Relaxed surfaces of Ni3Pt4Sn (I4/mmm)

Miller indices refer to the conventional cell with roughly a = 4.0 Å, c = 14.8 Å. A slab's termination, or an adsorbate's site, needn't be the most stable one. Unless it was free, the lattice is the bulk crystal's, which may come from another functional.

A (114) slab (12 Ni, 16 Pt and 4 Sn atoms, net moment 10.5 μB), relaxed in RPBE:
32
Lattice="5.6274 0 0 2.8137 9.3545 0 0 0 21.1434" pbc="T T F"
Sn 2.814 4.287 6.96
Pt 1.408 1.871 7.191
Pt 4.22 1.871 7.191
Ni 5.627 4.306 7.263
Pt 4.234 6.712 7.308
Pt 7.021 6.712 7.308
Ni 2.814 8.925 7.281
Ni 5.627 8.93 7.303
Ni 2.814 2.588 9.428
Sn 5.627 2.577 9.419
Pt 1.407 0.158 9.451
Pt 4.221 0.158 9.451
Pt 4.203 4.978 9.478
Pt 7.051 4.978 9.478
Ni 5.627 7.229 9.465
Ni 2.814 7.262 9.48
Sn 2.814 0.898 11.725
Ni 5.627 0.888 11.715
Pt 1.407 3.318 11.692
Pt 4.22 3.318 11.692
Ni 2.814 5.568 11.664
Ni 5.627 5.601 11.678
Pt 4.203 7.852 11.666
Pt 7.051 7.852 11.666
Ni 5.627 3.9 13.841
Pt 4.234 6.118 13.835
Pt 7.021 6.118 13.835
Ni 2.814 3.905 13.863
Ni 5.627 8.524 13.88
Pt 1.406 1.605 13.953
Pt 4.222 1.605 13.953
Sn 2.814 8.543 14.184

A (114) slab with H added as an adsorbate (1 H, 12 Ni, 16 Pt and 4 Sn atoms, net moment 10 μB), relaxed in RPBE with the first 16 atoms held:
33
Lattice="5.6274 0 0 2.8137 9.3545 0 0 0 21.1434" pbc="T T F"
Sn 2.814 4.287 5.71
Pt 1.408 1.871 5.941
Pt 4.22 1.871 5.941
Ni 5.627 4.306 6.013
Ni 2.814 8.925 6.031
Pt 4.234 6.712 6.058
Pt 7.021 6.712 6.058
Ni 5.627 8.93 6.053
Pt 1.407 0.158 8.201
Pt 4.221 0.158 8.201
Ni 2.814 2.588 8.178
Sn 5.627 2.577 8.169
Pt 4.203 4.978 8.228
Pt 7.051 4.978 8.228
Ni 5.627 7.229 8.215
Ni 2.814 7.262 8.23
Pt 1.405 3.302 10.447
Pt 4.219 3.302 10.446
Ni 2.812 5.559 10.411
Ni 5.625 5.591 10.423
Pt 4.202 7.852 10.414
Pt 7.049 7.851 10.415
Sn 2.812 0.9 10.497
Ni 5.626 0.891 10.472
Ni 2.812 3.913 12.607
Ni 5.624 3.88 12.588
Pt 4.236 6.1 12.581
Pt 7.013 6.099 12.58
Ni 5.626 8.484 12.633
Pt 1.385 1.578 12.774
Pt 4.238 1.578 12.774
Sn 2.812 8.502 12.916
H 2.811 1.258 13.784

A (114) slab with H added as an adsorbate (1 H, 12 Ni, 16 Pt and 4 Sn atoms, net moment 9.8 μB), relaxed in RPBE with the first 16 atoms held:
33
Lattice="5.6274 0 0 2.8137 9.3545 0 0 0 21.1434" pbc="T T F"
Sn 2.814 4.287 5.71
Pt 1.408 1.871 5.941
Pt 4.22 1.871 5.941
Ni 5.627 4.306 6.013
Ni 2.814 8.925 6.031
Pt 4.234 6.712 6.058
Pt 7.021 6.712 6.058
Ni 5.627 8.93 6.053
Pt 1.407 0.158 8.201
Pt 4.221 0.158 8.201
Ni 2.814 2.588 8.178
Sn 5.627 2.577 8.169
Pt 4.203 4.978 8.228
Pt 7.051 4.978 8.228
Ni 5.627 7.229 8.215
Ni 2.814 7.262 8.23
Pt 4.222 3.304 10.436
Ni 2.82 5.563 10.404
Ni 5.617 5.598 10.416
Pt 4.2 7.843 10.425
Pt 7.048 7.844 10.41
Sn 2.805 0.896 10.464
Ni 5.629 0.887 10.461
Pt 1.409 3.337 10.477
Ni 2.825 3.859 12.646
Ni 5.602 3.856 12.627
Pt 4.234 6.125 12.606
Pt 7.019 6.096 12.562
Ni 5.624 8.495 12.627
Pt 4.221 1.536 12.694
Pt 1.406 1.575 12.698
Sn 2.81 8.513 12.93
H 4.164 4.626 13.527

A (114) slab with S added as an adsorbate (12 Ni, 16 Pt, 1 S and 4 Sn atoms, net moment 9.4 μB), relaxed in RPBE with the first 16 atoms held:
33
Lattice="5.6274 0 0 2.8137 9.3545 0 0 0 21.1434" pbc="T T F"
Sn 2.814 4.287 5.71
Pt 1.408 1.871 5.941
Pt 4.22 1.871 5.941
Ni 5.627 4.306 6.013
Ni 2.814 8.925 6.031
Pt 4.234 6.712 6.058
Pt 7.021 6.712 6.058
Ni 5.627 8.93 6.053
Pt 1.407 0.158 8.201
Pt 4.221 0.158 8.201
Ni 2.814 2.588 8.178
Sn 5.627 2.577 8.169
Pt 4.203 4.978 8.228
Pt 7.051 4.978 8.228
Ni 5.627 7.229 8.215
Ni 2.814 7.262 8.23
Pt 4.223 3.314 10.449
Ni 2.832 5.568 10.409
Ni 5.612 5.6 10.423
Pt 4.199 7.835 10.424
Pt 7.046 7.839 10.404
Sn 2.805 0.907 10.458
Ni 5.619 0.887 10.456
Pt 1.409 3.349 10.484
Pt 7.025 6.11 12.56
Pt 4.242 6.166 12.643
Ni 5.631 8.497 12.623
Pt 1.396 1.512 12.694
Pt 4.215 1.507 12.699
Ni 2.756 3.804 12.693
Ni 5.668 3.807 12.671
Sn 2.798 8.503 12.926
S 4.213 4.403 14.157

A (114) slab with S added as an adsorbate (12 Ni, 16 Pt, 1 S and 4 Sn atoms, net moment 9.3 μB), relaxed in RPBE with the first 16 atoms held:
33
Lattice="5.6274 0 0 2.8137 9.3545 0 0 0 21.1434" pbc="T T F"
Sn 2.814 4.287 5.71
Pt 1.408 1.871 5.941
Pt 4.22 1.871 5.941
Ni 5.627 4.306 6.013
Ni 2.814 8.925 6.031
Pt 4.234 6.712 6.058
Pt 7.021 6.712 6.058
Ni 5.627 8.93 6.053
Pt 1.407 0.158 8.201
Pt 4.221 0.158 8.201
Ni 2.814 2.588 8.178
Sn 5.627 2.577 8.169
Pt 4.203 4.978 8.228
Pt 7.051 4.978 8.228
Ni 5.627 7.229 8.215
Ni 2.814 7.262 8.23
Pt 1.405 3.302 10.45
Pt 4.222 3.302 10.45
Ni 2.814 5.554 10.431
Ni 5.627 5.598 10.428
Pt 4.203 7.851 10.392
Pt 7.052 7.851 10.392
Sn 2.814 0.912 10.497
Ni 5.627 0.863 10.526
Ni 5.627 3.997 12.569
Pt 4.236 6.193 12.585
Pt 7.019 6.193 12.585
Ni 5.627 8.52 12.6
Ni 2.814 4.031 12.69
Pt 1.351 1.632 12.783
Pt 4.276 1.632 12.783
Sn 2.814 8.565 12.928
S 2.814 2.585 14.306
